Relaxed structures from a DFT study of Os on W's site at the top of the slip by 1/2[1-11] on (110) in W (Im-3m)

They can include metastable forms and reference structures, such as a clean host or a free molecule. Learned potentials proposed many of the starting structures, and made any amorphous part.

A guest at one site (OsW119), relaxed in r2SCAN with the slip held:
120
Lattice="7.3183 -5.1748 0 1.8296 10.3497 0 0.4574 -1.2937 22.5901" pbc="T T T"
W 5.489 -3.881 1.03
W 1.83 -1.294 1.03
W 4.575 -1.294 1.03
W 7.318 -1.294 1.031
W 0.915 1.294 1.029
W 3.659 1.294 1.03
W 6.403 1.294 1.029
W 2.744 3.882 1.03
W 5.488 3.881 1.033
W 8.233 3.881 1.03
W 1.829 6.468 1.033
W 4.574 6.469 1.029
W 7.318 -5.175 3.273
W 3.66 -2.589 3.275
W 6.403 -2.587 3.275
W 2.746 0 3.274
W 5.488 0 3.275
W 8.232 0.001 3.271
W 1.83 2.588 3.273
W 4.575 2.587 3.272
W 7.318 2.587 3.276
W 3.659 5.175 3.275
W 6.402 5.175 3.271
W 2.746 7.761 3.272
W 5.489 -3.881 5.519
W 1.827 -1.294 5.516
W 4.574 -1.294 5.521
W 7.321 -1.293 5.516
W 0.915 1.294 5.515
W 3.659 1.293 5.519
W 6.403 1.293 5.516
W 2.746 3.886 5.506
W 5.489 3.881 5.515
W 8.23 3.876 5.506
W 1.83 6.469 5.518
W 4.575 6.47 5.515
W 7.312 -5.178 7.743
W 6.407 -2.588 7.747
W 2.741 0.001 7.748
W 1.836 2.591 7.745
W 4.571 2.588 7.75
W 3.653 -2.585 7.757
W 5.496 -0.002 7.758
W 8.236 -0.007 7.754
W 7.32 2.592 7.752
W 3.658 5.171 7.753
W 6.405 5.175 7.75
W 2.741 7.769 7.754
Os 0.913 1.293 9.867
W 5.483 -3.876 9.976
W 1.82 -1.275 10.014
W 4.575 -1.293 9.987
W 7.329 -1.314 10.014
W 3.663 1.288 9.979
W 6.417 1.294 9.986
W 2.73 3.848 9.999
W 5.489 3.88 9.994
W 8.249 3.915 9.997
W 1.83 6.47 9.987
W 4.562 6.469 9.986
W 6.875 -3.867 12.356
W 3.198 -1.294 12.427
W 5.953 -1.294 12.429
W 2.272 1.28 12.36
W 5.02 1.302 12.415
W 7.767 1.292 12.423
W 4.114 3.886 12.428
W 6.864 3.877 12.428
W 3.21 6.47 12.423
W 5.956 6.461 12.415
W 1.379 3.909 12.454
W 2.279 9.026 12.452
W 7.778 -2.595 14.645
W 1.369 0.008 14.643
W 5.038 -2.594 14.653
W 4.11 0.006 14.654
W 6.855 0.003 14.669
W 3.201 2.586 14.658
W 5.944 2.587 14.663
W 8.692 2.586 14.668
W 2.287 5.177 14.668
W 5.034 5.176 14.662
W 7.777 5.177 14.658
W 4.123 7.759 14.669
W 6.863 -3.881 16.891
W 3.202 -1.292 16.891
W 5.946 -1.295 16.892
W 2.285 1.293 16.891
W 5.029 1.295 16.897
W 7.775 1.294 16.899
W 1.371 3.88 16.896
W 4.115 3.88 16.895
W 6.862 3.882 16.895
W 3.204 6.469 16.899
W 5.948 6.468 16.897
W 2.288 9.056 16.897
W 5.032 -2.587 19.135
W 7.775 -2.589 19.135
W 1.374 0.001 19.134
W 4.117 0 19.135
W 6.86 0 19.136
W 3.201 2.588 19.134
W 5.945 2.587 19.136
W 8.691 2.589 19.136
W 2.286 5.174 19.136
W 5.032 5.175 19.135
W 7.776 5.175 19.136
W 4.117 7.762 19.137
W 6.861 -3.881 21.379
W 3.202 -1.293 21.379
W 5.946 -1.295 21.38
W 2.286 1.293 21.38
W 5.031 1.294 21.378
W 7.775 1.293 21.381
W 1.372 3.881 21.379
W 4.116 3.881 21.38
W 6.862 3.881 21.38
W 3.202 6.469 21.379
W 5.947 6.468 21.379
W 2.287 9.056 21.38

A guest at one site (OsW119), relaxed in r2SCAN with the slip held:
120
Lattice="7.3183 -5.1748 0 1.8296 10.3497 0 0.4574 -1.2937 22.5901" pbc="T T T"
W 5.488 -3.88 1.033
W 1.83 -1.294 1.033
W 4.574 -1.293 1.031
W 7.318 -1.293 1.03
W 0.914 1.293 1.03
W 3.659 1.293 1.03
W 6.403 1.294 1.031
W 2.744 3.881 1.031
W 5.489 3.882 1.03
W 8.234 3.881 1.031
W 1.83 6.468 1.03
W 4.574 6.468 1.031
W 7.318 -5.175 3.278
W 3.659 -2.587 3.284
W 6.403 -2.587 3.274
W 2.744 0 3.275
W 5.488 0 3.274
W 8.233 0 3.273
W 1.829 2.588 3.269
W 4.574 2.588 3.274
W 7.318 2.587 3.269
W 3.66 5.175 3.273
W 6.404 5.175 3.275
W 2.745 7.762 3.274
W 5.5 -3.89 5.527
W 1.818 -1.285 5.526
W 4.574 -1.293 5.517
W 7.317 -1.297 5.514
W 0.917 1.298 5.508
W 3.655 1.293 5.514
W 6.405 1.296 5.512
W 2.743 3.879 5.512
W 5.493 3.882 5.515
W 8.231 3.877 5.507
W 1.83 6.472 5.513
W 4.574 6.467 5.517
Os 7.319 -5.174 7.749
W 3.659 -2.588 7.741
W 6.402 -2.582 7.745
W 5.497 0.006 7.745
W 8.233 0 7.745
W 1.816 2.571 7.743
W 4.574 2.587 7.745
W 7.332 2.604 7.743
W 3.651 5.168 7.744
W 2.746 7.756 7.744
W 2.748 0 7.75
W 6.4 5.174 7.751
W 5.498 -3.888 9.959
W 1.821 -1.286 9.96
W 4.567 -1.294 9.986
W 7.32 -1.293 9.987
W 0.915 1.315 9.991
W 3.653 1.291 9.984
W 6.404 1.299 9.984
W 2.744 3.876 9.984
W 5.494 3.883 9.983
W 8.233 3.858 9.991
W 1.829 6.469 9.986
W 4.581 6.468 9.985
W 6.866 -3.873 12.404
W 3.198 -1.297 12.408
W 5.946 -1.288 12.423
W 2.288 1.292 12.427
W 5.028 1.295 12.421
W 7.776 1.294 12.419
W 1.373 3.88 12.42
W 4.12 3.881 12.422
W 6.86 3.882 12.426
W 3.202 6.463 12.423
W 5.949 6.471 12.406
W 2.282 9.05 12.404
W 5.031 -2.588 14.658
W 7.775 -2.587 14.662
W 1.372 0 14.658
W 4.116 -0.001 14.663
W 6.86 0 14.662
W 3.202 2.588 14.663
W 5.947 2.587 14.663
W 8.691 2.587 14.662
W 2.288 5.175 14.661
W 5.032 5.175 14.663
W 7.776 5.175 14.658
W 4.116 7.762 14.657
W 6.861 -3.881 16.895
W 3.202 -1.294 16.895
W 5.945 -1.294 16.897
W 2.286 1.293 16.896
W 5.031 1.294 16.896
W 7.776 1.294 16.896
W 1.372 3.881 16.896
W 4.117 3.881 16.897
W 6.862 3.882 16.896
W 3.202 6.469 16.897
W 5.947 6.469 16.894
W 2.287 9.056 16.894
W 5.031 -2.587 19.136
W 7.775 -2.588 19.136
W 1.372 -0.001 19.136
W 4.116 0 19.136
W 6.861 0 19.137
W 3.202 2.587 19.137
W 5.946 2.587 19.137
W 8.691 2.588 19.137
W 2.288 5.175 19.136
W 5.032 5.175 19.137
W 7.776 5.175 19.135
W 4.117 7.762 19.136
W 6.861 -3.881 21.381
W 3.202 -1.294 21.381
W 5.945 -1.294 21.381
W 2.287 1.294 21.38
W 5.031 1.294 21.382
W 7.776 1.293 21.38
W 1.372 3.881 21.382
W 4.117 3.881 21.381
W 6.861 3.881 21.381
W 3.202 6.469 21.381
W 5.946 6.468 21.381
W 2.287 9.056 21.381

A guest at one site (OsW119), relaxed in r2SCAN with the slip held:
120
Lattice="7.3183 -5.1748 0 1.8296 10.3497 0 0.4574 -1.2937 22.5901" pbc="T T T"
W 5.49 -3.882 1.033
W 1.829 -1.293 1.032
W 4.574 -1.294 1.042
W 7.319 -1.294 1.032
W 0.915 1.294 1.035
W 3.658 1.294 1.033
W 6.403 1.293 1.031
W 2.745 3.882 1.028
W 5.489 3.881 1.031
W 8.233 3.881 1.027
W 1.829 6.468 1.031
W 4.575 6.469 1.031
W 7.316 -5.179 3.268
W 3.658 -2.587 3.276
W 6.414 -2.595 3.285
W 2.734 0.008 3.285
W 5.49 0 3.276
W 8.233 -0.003 3.273
W 1.831 2.591 3.268
W 4.571 2.587 3.273
W 7.32 2.59 3.272
W 3.657 5.172 3.272
W 6.407 5.176 3.273
W 2.745 7.766 3.273
W 5.483 -3.881 5.512
W 1.831 -1.299 5.51
W 4.574 -1.294 5.51
W 7.317 -1.288 5.511
Os 0.915 1.293 5.517
W 3.665 1.295 5.513
W 6.41 1.303 5.51
W 2.733 3.865 5.509
W 5.489 3.881 5.511
W 8.244 3.897 5.509
W 1.83 6.468 5.511
W 4.567 6.46 5.51
W 7.319 -5.179 7.75
W 3.661 -2.589 7.74
W 6.414 -2.594 7.728
W 2.734 0.007 7.728
W 5.487 0.001 7.74
W 8.235 -0.004 7.741
W 1.828 2.592 7.75
W 4.57 2.587 7.74
W 7.321 2.591 7.744
W 3.657 5.171 7.744
W 6.407 5.175 7.74
W 2.742 7.767 7.741
W 5.494 -3.885 9.981
W 1.833 -1.296 9.982
W 4.574 -1.294 9.968
W 7.315 -1.291 9.982
W 0.915 1.293 9.973
W 3.655 1.298 9.981
W 6.402 1.293 9.983
W 2.747 3.881 9.991
W 5.488 3.881 9.985
W 8.231 3.88 9.991
W 1.83 6.468 9.983
W 4.575 6.47 9.983
W 6.86 -3.88 12.415
W 3.203 -1.293 12.414
W 5.946 -1.294 12.415
W 2.287 1.293 12.416
W 5.032 1.293 12.418
W 7.776 1.293 12.419
W 1.371 3.88 12.425
W 4.116 3.884 12.421
W 6.862 3.879 12.421
W 3.202 6.47 12.419
W 5.945 6.469 12.418
W 2.288 9.057 12.425
W 5.031 -2.587 14.661
W 7.775 -2.588 14.662
W 1.373 0 14.661
W 4.117 0 14.661
W 6.86 0.001 14.662
W 3.202 2.587 14.663
W 5.946 2.587 14.662
W 8.691 2.588 14.663
W 2.287 5.175 14.663
W 5.032 5.175 14.662
W 7.775 5.175 14.663
W 4.117 7.762 14.663
W 6.861 -3.881 16.896
W 3.202 -1.293 16.896
W 5.946 -1.294 16.897
W 2.287 1.293 16.897
W 5.031 1.293 16.897
W 7.776 1.294 16.898
W 1.372 3.881 16.897
W 4.116 3.881 16.898
W 6.861 3.881 16.897
W 3.202 6.469 16.897
W 5.947 6.469 16.898
W 2.287 9.056 16.898
W 5.031 -2.587 19.137
W 7.775 -2.588 19.139
W 1.373 0 19.138
W 4.116 0 19.138
W 6.86 0 19.138
W 3.202 2.588 19.137
W 5.946 2.587 19.139
W 8.691 2.587 19.137
W 2.287 5.175 19.139
W 5.032 5.175 19.138
W 7.776 5.175 19.138
W 4.117 7.762 19.139
W 6.86 -3.88 21.384
W 3.203 -1.295 21.384
W 5.946 -1.294 21.383
W 2.287 1.293 21.381
W 5.031 1.294 21.381
W 7.776 1.294 21.382
W 1.371 3.881 21.381
W 4.117 3.881 21.382
W 6.861 3.882 21.38
W 3.202 6.469 21.38
W 5.946 6.468 21.383
W 2.287 9.056 21.381

A guest at one site (OsW119), relaxed in r2SCAN with the slip held:
120
Lattice="7.3183 -5.1748 0 1.8296 10.3497 0 0.4574 -1.2937 22.5901" pbc="T T T"
W 5.499 -3.889 1.044
W 1.819 -1.286 1.044
W 4.575 -1.294 1.033
W 7.318 -1.297 1.032
W 0.917 1.296 1.026
W 3.656 1.293 1.032
W 6.405 1.297 1.03
W 2.743 3.878 1.03
W 5.492 3.882 1.032
W 8.231 3.878 1.026
W 1.829 6.472 1.032
W 4.573 6.469 1.033
Os 7.319 -5.174 3.272
W 3.659 -2.587 3.271
W 6.402 -2.581 3.271
W 2.752 0 3.272
W 5.496 0.01 3.27
W 8.233 0 3.271
W 1.818 2.57 3.271
W 4.574 2.587 3.271
W 7.33 2.605 3.271
W 3.652 5.165 3.27
W 6.396 5.174 3.271
W 2.746 7.756 3.271
W 5.499 -3.889 5.495
W 1.82 -1.287 5.495
W 4.574 -1.293 5.506
W 7.319 -1.297 5.507
W 0.915 1.297 5.515
W 3.656 1.293 5.507
W 6.406 1.297 5.509
W 2.742 3.878 5.51
W 5.492 3.882 5.507
W 8.232 3.878 5.515
W 1.829 6.472 5.507
W 4.574 6.468 5.506
W 7.318 -5.175 7.736
W 3.659 -2.588 7.729
W 6.403 -2.588 7.74
W 2.744 0 7.74
W 5.488 -0.001 7.74
W 8.233 0 7.742
W 1.831 2.587 7.745
W 4.574 2.588 7.742
W 7.316 2.587 7.745
W 3.659 5.176 7.74
W 6.405 5.175 7.74
W 2.745 7.763 7.74
W 5.488 -3.88 9.98
W 1.831 -1.295 9.98
W 4.573 -1.293 9.982
W 7.318 -1.295 9.985
W 0.914 1.292 9.983
W 3.66 1.291 9.985
W 6.404 1.295 9.981
W 2.743 3.881 9.982
W 5.488 3.885 9.985
W 8.235 3.883 9.984
W 1.829 6.47 9.986
W 4.575 6.468 9.982
W 6.861 -3.88 12.42
W 3.202 -1.292 12.419
W 5.945 -1.294 12.42
W 2.286 1.295 12.421
W 5.031 1.294 12.419
W 7.776 1.291 12.419
W 1.373 3.883 12.419
W 4.117 3.88 12.419
W 6.861 3.88 12.422
W 3.203 6.47 12.421
W 5.946 6.467 12.419
W 2.287 9.056 12.419
W 5.031 -2.588 14.664
W 7.775 -2.587 14.663
W 1.372 0 14.663
W 4.116 0 14.663
W 6.861 0 14.664
W 3.202 2.588 14.664
W 5.947 2.587 14.663
W 8.691 2.587 14.664
W 2.287 5.175 14.663
W 5.032 5.175 14.664
W 7.776 5.174 14.662
W 4.117 7.762 14.663
W 6.861 -3.881 16.9
W 3.202 -1.294 16.899
W 5.945 -1.294 16.899
W 2.287 1.294 16.898
W 5.031 1.294 16.9
W 7.776 1.293 16.898
W 1.372 3.881 16.9
W 4.117 3.881 16.899
W 6.861 3.881 16.9
W 3.202 6.469 16.9
W 5.946 6.468 16.899
W 2.287 9.056 16.898
W 5.032 -2.587 19.14
W 7.775 -2.587 19.138
W 1.372 -0.001 19.139
W 4.117 -0.001 19.138
W 6.861 0 19.14
W 3.202 2.587 19.14
W 5.946 2.588 19.138
W 8.691 2.588 19.139
W 2.288 5.175 19.138
W 5.031 5.175 19.14
W 7.775 5.176 19.141
W 4.117 7.761 19.141
W 6.862 -3.882 21.384
W 3.201 -1.294 21.384
W 5.945 -1.294 21.383
W 2.287 1.294 21.378
W 5.031 1.294 21.383
W 7.776 1.293 21.378
W 1.372 3.881 21.382
W 4.117 3.882 21.383
W 6.862 3.881 21.384
W 3.201 6.469 21.384
W 5.946 6.468 21.393
W 2.287 9.056 21.387

A guest at one site (OsW119), relaxed in r2SCAN with the slip held:
120
Lattice="7.3183 -5.1748 0 1.8296 10.3497 0 0.4574 -1.2937 22.5901" pbc="T T T"
W 5.481 -3.881 1.028
W 1.832 -1.3 1.029
W 4.574 -1.294 1.028
W 7.316 -1.288 1.029
Os 0.915 1.292 1.03
W 3.667 1.294 1.029
W 6.411 1.303 1.028
W 2.732 3.863 1.029
W 5.489 3.881 1.028
W 8.245 3.899 1.028
W 1.83 6.469 1.029
W 4.567 6.459 1.029
W 7.316 -5.178 3.275
W 3.659 -2.588 3.267
W 6.414 -2.595 3.256
W 2.734 0.007 3.256
W 5.489 0 3.267
W 8.234 -0.003 3.268
W 1.831 2.591 3.275
W 4.571 2.586 3.267
W 7.32 2.59 3.27
W 3.658 5.172 3.27
W 6.407 5.176 3.267
W 2.744 7.766 3.268
W 5.489 -3.881 5.506
W 1.829 -1.293 5.506
W 4.574 -1.294 5.498
W 7.319 -1.294 5.506
W 0.915 1.294 5.503
W 3.659 1.294 5.506
W 6.403 1.293 5.507
W 2.745 3.881 5.511
W 5.489 3.881 5.507
W 8.232 3.881 5.511
W 1.83 6.468 5.507
W 4.575 6.469 5.507
W 7.319 -5.174 7.742
W 3.659 -2.587 7.741
W 6.403 -2.587 7.739
W 2.745 -0.001 7.739
W 5.489 0 7.741
W 8.233 0 7.743
W 1.829 2.587 7.741
W 4.574 2.587 7.743
W 7.319 2.588 7.741
W 3.659 5.175 7.741
W 6.403 5.176 7.743
W 2.745 7.762 7.743
W 5.488 -3.881 9.984
W 1.83 -1.293 9.984
W 4.574 -1.294 9.984
W 7.318 -1.295 9.984
W 0.915 1.294 9.985
W 3.659 1.293 9.983
W 6.403 1.293 9.985
W 2.745 3.881 9.985
W 5.489 3.881 9.982
W 8.233 3.882 9.985
W 1.829 6.468 9.982
W 4.574 6.47 9.984
W 6.861 -3.881 12.422
W 3.202 -1.293 12.421
W 5.946 -1.294 12.422
W 2.287 1.293 12.422
W 5.031 1.294 12.421
W 7.775 1.294 12.421
W 1.372 3.882 12.421
W 4.117 3.881 12.422
W 6.86 3.881 12.421
W 3.203 6.468 12.421
W 5.947 6.468 12.422
W 2.287 9.055 12.422
W 5.031 -2.587 14.665
W 7.776 -2.588 14.666
W 1.372 0 14.665
W 4.116 0 14.666
W 6.861 0 14.665
W 3.202 2.588 14.664
W 5.946 2.587 14.666
W 8.691 2.587 14.664
W 2.287 5.175 14.666
W 5.032 5.175 14.665
W 7.776 5.175 14.666
W 4.117 7.762 14.665
W 6.86 -3.88 16.902
W 3.202 -1.295 16.902
W 5.946 -1.294 16.901
W 2.287 1.293 16.9
W 5.031 1.293 16.899
W 7.776 1.294 16.901
W 1.372 3.881 16.899
W 4.117 3.881 16.9
W 6.861 3.882 16.899
W 3.202 6.468 16.899
W 5.946 6.469 16.901
W 2.287 9.056 16.9
W 5.031 -2.587 19.15
W 7.776 -2.588 19.141
W 1.372 0 19.144
W 4.116 0 19.141
W 6.86 -0.001 19.14
W 3.202 2.588 19.136
W 5.946 2.587 19.14
W 8.69 2.587 19.136
W 2.287 5.175 19.139
W 5.032 5.175 19.14
W 7.776 5.175 19.141
W 4.116 7.763 19.141
W 6.872 -3.889 21.395
W 3.191 -1.286 21.395
W 5.946 -1.294 21.384
W 2.289 1.297 21.376
W 5.028 1.293 21.383
W 7.777 1.297 21.381
W 1.372 3.878 21.383
W 4.115 3.878 21.381
W 6.864 3.882 21.383
W 3.202 6.472 21.383
W 5.946 6.468 21.384
W 2.285 9.053 21.376
